Relaxed surfaces of LaMgAg (P-62m)

Miller indices refer to the conventional cell with roughly a = 7.9 Å, c = 4.4 Å. A slab's termination, or an adsorbate's site, needn't be the most stable one. Unless it was free, the lattice is the bulk crystal's, which may come from another functional.

A (11-21) slab (12 Ag, 12 La and 12 Mg atoms), relaxed in r2SCAN with the first 18 atoms held:
36
Lattice="9.0616 0 0 -1.4676 8.942 0 0 0 25.9605" pbc="T T F"
Mg 3.704 4.362 10.744
Ag 5.552 6.537 10.829
La 1.466 1.726 11.312
Mg 7.214 0.337 11.603
Mg -0.836 7.173 11.603
La 7.017 3.808 12.051
La 2.621 7.541 12.051
Ag 4.531 1.778 12.292
Ag 1.021 4.759 12.292
Mg 5.746 6.766 13.669
Ag 0 0 13.754
La 3.508 4.13 14.236
Mg 2.674 0.636 14.527
Mg 0.195 2.742 14.527
La 6.13 1.004 14.975
La -0.002 6.212 14.975
Ag 6.573 4.183 15.216
Ag 3.063 7.164 15.216
Mg 1.675 1.973 7.977
Ag 3.467 4.083 8.074
La 7.037 8.286 8.573
Mg 6.176 4.739 8.677
Mg 3.676 6.862 8.677
La 5.023 1.415 9.189
La 0.583 5.186 9.189
Ag 8.061 2.385 9.306
Ag 1.047 8.341 9.306
Mg 0.193 0.227 16.651
Ag 2.069 2.436 16.68
La 5.576 6.566 17.011
Mg 4.706 3.059 17.425
Mg 2.256 5.139 17.425
La 8.262 3.36 17.76
La 1.978 8.697 17.76
Ag 6.537 0.727 17.954
Ag -0.342 6.569 17.954

A (11-21) slab (24 Ag, 24 La and 24 Mg atoms), relaxed in r2SCAN with the first 30 atoms held:
72
Lattice="9.0616 0 0 2.9353 17.8839 0 0 0 27.4228" pbc="T T F"
Mg 0.632 1.769 11.603
Mg 8.682 8.605 11.603
Mg 2.1 10.71 11.603
Mg 10.149 17.547 11.603
La 4.088 1.401 12.051
La 8.485 5.134 12.051
La 5.556 10.342 12.051
La 9.953 14.076 12.051
Ag 2.489 4.183 12.292
Ag 5.998 7.164 12.292
Ag 3.956 13.125 12.292
Ag 7.466 16.106 12.292
Mg 7.214 2.175 13.669
Mg 8.682 11.117 13.669
Ag 0 0 13.754
Ag 1.468 8.942 13.754
La 4.975 4.812 14.236
La 6.443 13.754 14.236
Mg 1.662 6.2 14.527
Mg 4.142 8.306 14.527
Mg 3.13 15.142 14.527
Mg 5.609 17.248 14.527
La 1.466 2.73 14.975
La 7.598 7.938 14.975
La 2.933 11.672 14.975
La 9.066 16.88 14.975
Ag 4.531 1.778 15.216
Ag 8.041 4.759 15.216
Ag 5.998 10.72 15.216
Ag 9.508 13.701 15.216
Mg 4.63 15.921 7.99
Ag 6.411 13.805 8.158
La 8.527 0.659 8.583
La 10.035 9.489 8.576
Mg 7.643 4.15 8.732
Mg 6.678 11.02 8.663
Mg 9.119 13.097 8.682
Mg 5.167 2.059 8.759
La 2.023 3.733 9.243
La 6.494 7.563 9.24
La 3.535 12.713 9.206
La 7.97 16.445 9.205
Ag 2.554 0.624 9.288
Ag 11.009 15.493 9.296
Ag 9.391 6.506 9.404
Ag 4.023 9.634 9.422
Mg 5.171 4.576 10.746
Ag 8.514 11.317 10.831
Mg 6.662 13.5 10.842
Ag 7.03 2.397 10.875
La 2.906 7.237 11.329
La 4.39 16.184 11.34
Ag 3.554 6.511 16.675
Mg 1.686 8.695 16.653
Ag 4.977 15.44 16.659
Mg 3.122 17.646 16.669
La 7.051 2.383 16.988
La 8.512 11.29 17.015
Mg 3.725 3.815 17.42
Mg 6.181 5.887 17.433
Mg 7.698 14.849 17.424
Mg 5.165 12.665 17.457
La 3.441 0.28 17.791
La 9.734 5.585 17.764
La 4.949 9.202 17.784
La 11.122 14.484 17.822
Ag 1.115 2.385 17.949
Ag 8.018 8.193 17.958
Ag 2.572 11.277 17.967
Ag 9.476 17.194 17.959
Ag 7.201 12.943 19.332
Mg 5.354 15.023 19.385

A (11-20) slab (9 Ag, 9 La and 9 Mg atoms), relaxed in r2SCAN with the first 9 atoms held:
27
Lattice="4.3017 0 0 0 13.8139 0 0 0 26.4325" pbc="T T F"
Mg 2.151 1.626 11.808
Mg 2.151 12.187 11.808
Ag 0 0 12.747
Ag 2.151 4.605 12.747
Ag 2.151 9.209 12.747
La 0 6.907 13.404
La 0 2.884 14.412
La 0 10.93 14.412
Mg 2.151 0 14.625
Mg 2.151 5.219 7.968
Mg 2.151 8.594 7.968
Ag 0 6.907 8.822
Ag 2.151 2.412 8.886
Ag 2.151 11.401 8.886
La 0 0 9.417
La 0 4.023 10.48
La 0 9.791 10.48
Mg 2.151 6.907 10.687
Mg 2.151 5.253 15.775
Mg 2.151 8.561 15.775
Ag 0 6.907 16.642
Ag 2.151 2.328 16.755
Ag 2.151 11.486 16.755
La 0 0 17.295
La 0 4.063 18.251
La 0 9.751 18.251
Mg 2.151 6.907 18.487

A (0001) slab (9 Ag, 9 La and 9 Mg atoms), relaxed in r2SCAN with the first 9 atoms held:
27
Lattice="7.9755 0 0 -3.9877 6.907 0 0 0 26.3943" pbc="T T F"
Mg 1.878 0 12.122
Mg -0.939 1.626 12.122
Ag 3.988 2.302 12.122
Ag 0 4.605 12.122
Mg 3.049 5.281 12.122
Ag 0 0 14.273
La 4.645 0 14.273
La 1.665 2.884 14.273
La -2.323 4.023 14.273
Mg 2.034 0 7.815
Mg -1.017 1.762 7.815
Mg 2.971 5.145 7.815
Ag 3.988 2.302 7.893
Ag 0 4.605 7.893
Ag 0 0 9.844
La 4.706 0 10.011
La 1.635 2.831 10.011
La -2.353 4.076 10.011
Mg 1.888 0 16.377
Mg -0.944 1.635 16.377
Ag 3.988 2.302 16.45
Ag 0 4.605 16.45
Mg 3.044 5.272 16.377
La 4.703 0 18.396
La 1.636 2.834 18.396
La -2.352 4.073 18.396
Ag 0 0 18.474

A (20-21) slab (24 Ag, 24 La and 24 Mg atoms), relaxed in r2SCAN with the first 34 atoms held:
72
Lattice="11.7315 0 0 -5.422 15.0011 0 0 0 26.412" pbc="T T F"
La 7.888 5.321 11.416
Ag 4.732 5.951 11.411
La 5.177 12.821 11.416
Ag 2.021 13.451 11.411
Mg 0.301 1.107 11.781
Mg -2.41 8.608 11.781
Ag 3.155 1.14 11.86
Mg 5.37 2.94 11.938
La 2.023 4.272 11.86
Ag 0.444 8.641 11.86
Mg 2.659 10.44 11.938
La -0.688 11.773 11.86
La 8.574 1.328 12.303
Ag -1.134 3.83 12.308
La 5.863 8.829 12.303
Ag -3.845 11.331 12.308
Mg 2.659 7.445 13.206
Mg -0.052 14.945 13.206
La -0.688 6.461 14.109
Ag 7.887 7.091 14.104
La -3.399 13.962 14.109
Ag 5.176 14.591 14.104
Mg 3.455 2.247 14.474
Mg 0.744 9.748 14.474
Ag 6.309 2.28 14.553
Mg 8.525 4.08 14.631
La 5.177 5.413 14.553
Ag 3.598 9.781 14.553
Mg 5.814 11.58 14.631
La 2.466 12.913 14.553
La -0.003 2.468 14.996
Ag 2.021 4.971 15.001
La -2.714 9.969 14.996
Ag -0.69 12.471 15.001
Mg 8.126 5.277 8.104
La 4.829 4.141 8.918
Ag 1.627 4.712 8.895
La 2.161 11.648 8.911
Ag -1.073 12.237 8.909
Mg 8.898 0.02 9.119
Mg 6.129 7.51 9.063
Mg 2.203 1.765 9.246
La 7.825 10.706 9.22
La -1.075 3.077 9.265
Ag 8.916 7.627 9.252
Mg -0.563 9.343 9.255
Ag 6.257 14.94 9.288
Ag 7.541 2.684 9.526
La 5.471 0.214 9.699
La 2.67 7.702 9.693
Ag 4.747 10.064 9.697
Mg -0.539 6.309 10.36
Mg -3.153 13.832 10.455
Mg 5.773 8.583 15.955
Mg 8.534 1.104 16.051
La 5.137 0.102 16.708
La 2.466 7.617 16.727
Ag -0.632 8.122 16.716
Ag 1.958 0.664 16.882
Ag 6.821 10.927 17.125
La 5.603 13.985 17.15
Mg 6.645 3.451 17.159
Ag 9.471 3.567 17.157
La 8.339 6.632 17.181
Mg 3.912 10.88 17.163
Mg -0.058 5.267 17.347
Mg -2.811 12.762 17.29
La 3.095 3.528 17.492
Ag 5.208 6.034 17.506
La 0.358 10.981 17.503
Ag 2.45 13.475 17.512
Mg -0.146 2.275 18.312

A (21-31) slab (15 Ag, 15 La and 15 Mg atoms), relaxed in r2SCAN with the first 17 atoms held:
45
Lattice="9.0616 0 0 0.5745 11.7174 0 0 0 26.4309" pbc="T T F"
La 7.592 10.237 11.72
La 3.508 0.72 11.916
Ag 6.573 1.701 11.912
Ag 4.084 6.117 12.284
Mg 4.279 8.965 12.348
Mg 2.237 3.989 12.744
Ag 1.596 10.532 12.655
Mg 6.758 6.926 12.874
La 1.153 7.394 13.215
La 9.06 1.578 13.951
La 5.55 3.778 14.147
Ag 8.615 4.76 14.143
Ag 6.126 9.175 14.515
Mg 5.746 0.306 14.58
Ag 3.063 1.873 14.887
Mg 4.279 7.047 14.976
Mg 8.8 9.984 15.106
Ag 9.028 0.077 8.07
Mg 0.184 2.974 8.071
Ag 6.705 4.381 8.389
Mg 7.819 9.667 8.417
Mg 2.655 0.847 8.558
La 6.187 1.311 8.847
La 5.578 7.237 9.636
Ag 5.137 10.399 9.589
La 2.068 9.491 9.765
Ag 2.044 3.088 10.114
Mg 2.111 5.894 10.084
Ag 8.656 7.493 10.339
Mg 4.666 3.896 10.53
Mg 0.192 0.985 10.622
La 8.137 4.387 11.039
La 3.17 10.402 15.419
La 2.103 4.645 16.1
La 7.584 6.874 16.369
Ag 1.599 7.794 16.373
Ag 7.583 0.504 16.76
Mg 7.764 3.298 16.805
Ag 5.195 4.87 17.035
Mg 6.285 10.093 17.224
Mg 1.168 1.255 17.293
La 4.703 1.718 17.576
La 4.113 7.615 18.177
La 0.5 9.872 18.375
Ag 3.576 10.819 18.377

A (21-30) slab (15 Ag, 15 La and 15 Mg atoms), relaxed in r2SCAN with the first 13 atoms held:
45
Lattice="4.3017 0 0 0 21.1011 0 0 0 27.8227" pbc="T T F"
La 0 11.047 11.741
Ag 0 0 12.171
Ag 2.151 16.579 13.041
La 0 3.147 13.261
Mg 2.151 8.956 13.552
Ag 2.151 12.058 13.911
Mg 2.151 0.355 14.015
La 0 14.443 14.122
Mg 2.151 5.762 14.167
La 0 18.584 14.351
Ag 0 7.536 14.782
Ag 2.151 3.014 15.652
La 0 10.683 15.872
Ag 2.151 1.436 8.026
La 0 9.166 8.226
Mg 2.151 15.079 8.443
Ag 2.151 17.955 8.812
Mg 2.151 6.382 8.851
La 0 20.391 8.912
Mg 2.151 11.874 8.977
La 0 3.477 9.192
Ag 0 13.573 9.559
Ag 2.151 9.049 10.404
La 0 16.74 10.713
Mg 2.151 1.368 10.939
Ag 2.151 4.461 11.271
Mg 2.151 13.94 11.417
La 0 6.883 11.516
Mg 2.151 19.356 11.533
Mg 2.151 16.505 16.146
Mg 2.151 7.918 16.603
Ag 2.151 19.54 16.584
La 0 0.868 16.751
Mg 2.151 13.253 16.769
La 0 5.052 16.932
Ag 0 15.033 17.335
Ag 2.151 10.546 18.292
La 0 18.131 18.424
Mg 2.151 3.094 18.927
Ag 2.151 6.007 18.951
Mg 2.151 15.344 19.139
La 0 8.4 19.181
Mg 2.151 20.902 19.327
La 0 12.525 19.449
Ag 0 1.488 19.708
